Relaxed surfaces of Na4KC2N7 (C2/m)

Miller indices refer to the conventional cell with roughly a = 10.4 Å, b = 10.4 Å, c = 6.3 Å, beta = 144.9°. A slab's termination, or an adsorbate's site, needn't be the most stable one. Unless it was free, the lattice is the bulk crystal's, which may come from another functional.

A (110) slab (4 C, 2 K, 14 N and 8 Na atoms), relaxed in r2SCAN with the first 12 atoms held:
28
Lattice="6.0867 0 0 1.8673 5.8791 0 0 0 24.6752" pbc="T T F"
C 1.808 1.695 10.652
K 4.851 1.695 10.652
Na 2.741 4.635 10.652
N 5.785 4.635 10.652
N 2.209 2.344 11.623
N 5.097 4.439 11.582
N 2.196 5.335 13.053
Na 2.682 0.451 13.289
C 5.725 0.451 13.289
Na 3.615 3.391 13.289
Na 6.659 3.391 13.289
N 5.035 1.447 13.525
N 4.658 1.969 7.853
C 3.946 2.976 7.938
Na 6.073 0.067 8.093
N 3.235 3.984 8.071
Na 2.955 0.068 8.2
Na 0.986 2.925 8.266
N 1.406 1.045 9.664
N 6.462 4.833 9.695
N 5.005 4.385 14.81
N 2.209 2.375 14.925
C 5.558 5.087 15.683
Na 4.673 2.07 15.829
N 1.528 2.185 15.878
K 2.608 5.074 16.501
N 6.072 5.776 16.543
N 0.862 2.006 16.817
